Relaxed surfaces of GaFe7Co4 (C2/m)

Miller indices refer to the conventional cell with roughly a = 8.1 Å, b = 5.7 Å, c = 6.4 Å, beta = 108.4°. A slab's termination, or an adsorbate's site, needn't be the most stable one. Unless it was free, the lattice is the bulk crystal's, which may come from another functional.

A (001) slab with O added as an adsorbate (24 Co, 42 Fe, 6 Ga and 1 O atoms, net moment 158.5 μB), relaxed in r2SCAN with the first 36 atoms held:
73
Lattice="6.6481 4.6518 0 -1.5584 9.3036 0 0 0 24.1931" pbc="T T F"
Ga 0 0 5.637
Ga 1.697 4.652 5.637
Ga 3.393 9.304 5.637
Fe 0.845 2.327 5.857
Fe 3.321 2.324 5.882
Fe 4.172 4.648 5.857
Fe 0.066 6.976 5.882
Fe 2.541 6.979 5.857
Fe 5.018 6.976 5.882
Fe 0.917 9.3 5.857
Fe 5.869 9.3 5.857
Fe 4.238 11.631 5.857
Fe 0.063 3.509 7.841
Co 2.522 3.476 7.849
Fe 5.015 3.509 7.841
Co 0.875 5.83 7.849
Co 5.827 5.83 7.849
Co -0.733 8.128 7.849
Co 4.219 8.128 7.849
Fe 1.76 8.161 7.841
Co 2.572 10.482 7.849
Fe 1.638 1.146 7.851
Fe 3.335 5.798 7.851
Fe 5.032 10.45 7.851
Co 0.871 2.304 9.818
Fe 3.348 2.343 9.83
Fe 1.683 4.642 9.838
Fe 6.634 4.642 9.838
Co 4.16 4.681 9.818
Fe 0.093 6.995 9.83
Co 2.568 6.956 9.818
Fe 5.045 6.995 9.83
Co 0.905 9.333 9.818
Fe 3.379 9.294 9.838
Co 5.856 9.333 9.818
Co 4.264 11.608 9.818
Ga 0.04 3.492 11.846
Fe 2.519 3.494 11.849
Fe 0.887 5.819 11.849
Fe 3.366 5.821 11.845
Fe 5.841 5.814 11.847
Ga 3.434 12.794 11.849
Fe 1.67 1.168 11.851
Fe -0.741 8.145 11.855
Ga 1.736 8.145 11.854
Fe 4.211 8.15 11.85
Fe 2.588 10.469 11.854
Fe 5.063 10.473 11.851
Co 0.867 2.311 13.885
Fe 1.681 4.643 13.871
Co 4.161 4.68 13.886
Fe 0.097 7.006 13.891
Co 2.571 6.95 13.886
Fe 5.046 6.996 13.871
Co 0.901 9.338 13.886
Fe 3.366 9.298 13.896
Co 5.853 9.338 13.887
Fe 1.79 11.637 13.896
Co 4.261 11.606 13.901
Fe 5.084 13.946 13.89
Fe 0.041 3.49 15.84
Co 2.511 3.517 15.791
Fe 4.996 3.499 15.83
Co 0.89 5.805 15.797
Fe 3.361 5.82 15.832
Co 5.828 5.828 15.797
Co 4.236 8.132 15.79
Fe 5.064 10.472 15.826
Fe 1.617 1.237 15.893
Co -0.74 8.145 15.852
Fe 1.794 8.067 15.903
Co 2.567 10.461 15.881
O 1.155 9.463 16.959

A (001) slab (24 Co, 42 Fe and 6 Ga atoms, net moment 157.9 μB), relaxed in r2SCAN with the first 36 atoms held:
72
Lattice="6.6481 4.6518 0 -1.5584 9.3036 0 0 0 24.1931" pbc="T T F"
Ga 0 0 5.637
Ga 1.697 4.652 5.637
Ga 3.393 9.304 5.637
Fe 0.845 2.327 5.857
Fe 3.321 2.324 5.882
Fe 4.172 4.648 5.857
Fe 0.066 6.976 5.882
Fe 2.541 6.979 5.857
Fe 5.018 6.976 5.882
Fe 0.917 9.3 5.857
Fe 5.869 9.3 5.857
Fe 4.238 11.631 5.857
Fe 0.063 3.509 7.841
Co 2.522 3.476 7.849
Fe 5.015 3.509 7.841
Co 0.875 5.83 7.849
Co 5.827 5.83 7.849
Co -0.733 8.128 7.849
Co 4.219 8.128 7.849
Fe 1.76 8.161 7.841
Co 2.572 10.482 7.849
Fe 1.638 1.146 7.851
Fe 3.335 5.798 7.851
Fe 5.032 10.45 7.851
Co 0.871 2.304 9.818
Fe 3.348 2.343 9.83
Fe 1.683 4.642 9.838
Fe 6.634 4.642 9.838
Co 4.16 4.681 9.818
Fe 0.093 6.995 9.83
Co 2.568 6.956 9.818
Fe 5.045 6.995 9.83
Co 0.905 9.333 9.818
Fe 3.379 9.294 9.838
Co 5.856 9.333 9.818
Co 4.264 11.608 9.818
Fe 1.673 1.17 11.848
Fe 2.518 3.497 11.848
Fe 0.893 5.819 11.849
Fe 3.37 5.822 11.848
Fe 5.845 5.819 11.848
Fe -0.737 8.148 11.848
Fe 4.215 8.148 11.849
Fe 2.59 10.47 11.848
Fe 5.067 10.473 11.849
Ga 0.042 3.495 11.852
Ga 4.994 3.494 11.852
Ga 1.739 8.146 11.852
Co 0.877 2.308 13.892
Fe 3.355 2.347 13.882
Fe 1.687 4.646 13.883
Fe 6.639 4.645 13.882
Co 4.165 4.686 13.892
Fe 0.101 6.997 13.883
Co 2.575 6.959 13.892
Fe 5.052 7 13.882
Co 0.91 9.337 13.891
Fe 3.386 9.296 13.882
Co 5.862 9.337 13.895
Co 4.272 11.609 13.892
Fe 1.671 1.171 15.84
Fe 0.049 3.497 15.847
Co 2.523 3.496 15.808
Co 0.893 5.822 15.811
Fe 3.369 5.821 15.84
Co 5.845 5.823 15.808
Co -0.733 8.148 15.808
Fe 1.744 8.15 15.845
Co 4.218 8.147 15.809
Co 2.591 10.475 15.808
Fe 5.066 10.474 15.842
Fe 3.442 12.8 15.847
